Relaxed crystal structures

GeSb2O5 (C2/c), relaxed in HSE06:
{"group": "C2/c", "cell": {"a": 17.637, "b": 4.992, "c": 5.663, "beta": 101.64}, "sites": [["Sb", "8f", 0.1597, 0.3127, 0.2779], ["Ge", "4e", 0, 0.7947, 0.25], ["O", "4a", 0, 0, 0], ["O", "8f", 0.0842, 0.3899, 0.8359], ["O", "8f", 0.2159, 0.4379, 0.6049]]}
